Relaxed structures from a DFT study of Y in place of Zr paired with a vacancy of O at the 180° domain wall on (010) in polar orthorhombic (Pca21) ZrO2

They can include metastable forms and reference structures, such as a clean host or a free molecule. Learned potentials proposed many of the starting structures, and made any amorphous part.

The defect with the wall at one place (O111YZr55, charge +1), relaxed in r2SCAN+rVV10:
167
Lattice="5.0826 5.2714 0 -5.0826 5.2714 0 0.0007 0.0002 35.3542" pbc="T T T"
O -1.209 1.376 0.224
O -3.751 6.531 0.225
O 1.332 6.531 0.224
O -1.209 6.647 0.223
Zr 0.087 2.812 1.156
Zr -2.454 5.097 1.157
Zr 2.628 5.097 1.157
Zr 0.087 8.083 1.156
O -3.107 3.311 2.127
O 1.975 3.311 2.128
O -0.565 4.601 2.127
O -0.565 9.872 2.127
O -0.556 1.97 2.903
O -3.096 5.943 2.904
O 1.986 5.944 2.903
O -0.557 7.242 2.903
Zr 0.095 0.176 3.853
Zr 0.094 5.448 3.853
Zr -2.446 7.74 3.854
Zr 2.637 7.74 3.854
O -1.184 3.88 4.835
O -3.726 4.038 4.835
O 1.357 4.039 4.834
O -1.185 9.152 4.833
O -1.176 1.238 5.241
O -1.175 6.51 5.244
O -3.718 6.681 5.242
O 1.365 6.681 5.241
Zr 0.08 2.807 6.191
Zr -2.463 5.115 6.193
Zr 2.62 5.114 6.19
Zr 0.079 8.079 6.19
O -3.161 3.343 7.201
O 1.923 3.343 7.201
O -0.619 4.581 7.203
O -0.619 9.854 7.197
O -0.609 1.957 7.922
O -3.145 5.966 7.926
O 1.929 5.973 7.923
O -0.608 7.233 7.929
Zr 0.075 0.171 8.885
Zr 0.076 5.452 8.884
Zr 2.617 7.746 8.885
Zr -2.465 7.756 8.889
O -1.203 3.876 9.902
O -3.746 4.044 9.898
O 1.338 4.067 9.888
O -1.208 9.147 9.894
O 1.353 1.422 10.276
O -1.183 6.501 10.295
O 3.894 6.499 10.269
O 1.358 6.699 10.295
Zr 0.066 2.804 11.222
Zr -2.476 5.111 11.222
Zr 2.598 5.134 11.243
Zr 0.06 8.075 11.246
O 1.89 3.362 12.238
O -0.674 9.842 12.25
O -3.216 3.374 12.302
O -0.675 4.563 12.312
O -0.666 1.959 12.917
O -3.173 5.998 12.931
O 1.886 5.99 13.011
O -0.608 7.224 12.996
Zr 0.103 0.174 13.88
Zr -2.488 7.752 13.901
Zr 0.064 5.427 13.957
Zr 2.622 7.759 13.958
O 1.371 4.011 14.925
O -3.736 4.077 15.014
O -1.19 9.149 14.963
O -1.186 3.839 15.11
O 1.275 1.497 15.243
O 3.893 6.436 15.185
O -1.256 6.443 15.31
O 1.36 6.71 15.467
Zr 2.666 5.097 16.19
Zr -0.022 8.042 16.344
Zr 0.048 2.766 16.397
Zr -2.554 5.165 16.361
O 1.156 4.265 17.441
O 3.755 4.024 17.55
O 1.358 8.92 17.579
O -1.266 1.561 17.658
O -1.308 4.23 17.718
O -3.446 6.588 17.708
O -0.623 6.829 17.897
Y -4.953 5.341 18.949
Zr -2.315 2.732 19.037
Zr 0.119 5.219 19.033
Zr -2.23 7.731 19.095
O 1.585 4.067 20.031
O 1.404 6.706 19.979
O -0.968 3.807 20.135
O -3.511 4.117 20.145
O -0.991 9.002 20.149
O -1.139 1.299 20.402
O -1.097 6.444 20.374
O -3.577 6.714 20.381
Zr 2.836 5.09 21.422
Zr 0.302 8 21.428
Zr 0.261 2.731 21.481
Zr -2.33 5.143 21.499
O -3.004 3.295 22.406
O 2.065 3.32 22.422
O -0.48 4.563 22.409
O -0.455 9.834 22.401
O 1.964 6.002 23.015
O -0.55 7.194 23.097
O -0.522 1.917 23.156
O -3.093 5.962 23.157
Zr 0.146 5.432 24.124
Zr 2.697 7.72 24.147
Zr 0.146 0.152 24.162
Zr -2.391 7.734 24.152
O -3.698 3.878 25.066
O 1.383 3.894 25.063
O -1.161 4 25.063
O -1.16 9.269 25.068
O -1.134 1.241 25.511
O -1.124 6.52 25.495
O -3.672 6.639 25.516
O 1.419 6.626 25.474
Zr 0.107 2.806 26.462
Zr -2.431 5.085 26.463
Zr 2.646 5.08 26.471
Zr 0.112 8.067 26.461
O -1.795 3.292 27.41
O -4.337 4.592 27.409
O 0.747 4.594 27.413
O -1.791 8.561 27.41
O 0.735 1.952 28.188
O -1.801 5.94 28.184
O 3.278 5.937 28.191
O 0.748 7.215 28.177
Zr 0.076 0.161 29.16
Zr 0.076 5.432 29.164
Zr -2.468 7.73 29.163
Zr 2.619 7.73 29.163
O 1.337 3.87 30.111
O -1.205 4.024 30.111
O 3.878 4.023 30.11
O 1.337 9.14 30.109
O -1.199 1.385 30.532
O -3.741 6.508 30.53
O 1.341 6.51 30.529
O -1.2 6.657 30.528
Zr 0.064 2.803 31.495
Zr -2.478 5.093 31.496
Zr 2.606 5.094 31.495
Zr 0.064 8.075 31.494
O -1.831 3.3 32.452
O -4.373 4.599 32.451
O 0.71 4.599 32.451
O -1.831 8.572 32.452
O 0.714 1.962 33.231
O -1.828 5.939 33.231
O 3.255 5.938 33.232
O 0.714 7.234 33.231
Zr 0.065 0.174 34.192
Zr 0.065 5.446 34.192
Zr -2.476 7.73 34.193
Zr 2.606 7.73 34.193
O -1.182 3.896 35.133
O -3.722 4.01 35.132
O 1.36 4.011 35.132
O -1.182 9.167 35.133
